Relaxed crystal structures

YRhP (P-62m), relaxed in PBE:
{"group": "P-62m", "cell": {"a": 6.714, "c": 3.973}, "sites": [["Y", "3g", 0.5849, 0, 0.5], ["Rh", "3f", 0.2413, 0, 0], ["P", "2c", "1/3", "2/3", 0], ["P", "1b", 0, 0, 0.5]]}

YRhP (P213), relaxed in r2SCAN:
{"group": "P2_13", "cell": {"a": 6.106}, "sites": [["Y", "4a", 0.0847, 0.0847, 0.0847], ["Rh", "4a", 0.4264, 0.4264, 0.4264], ["P", "4a", 0.8126, 0.8126, 0.8126]]}
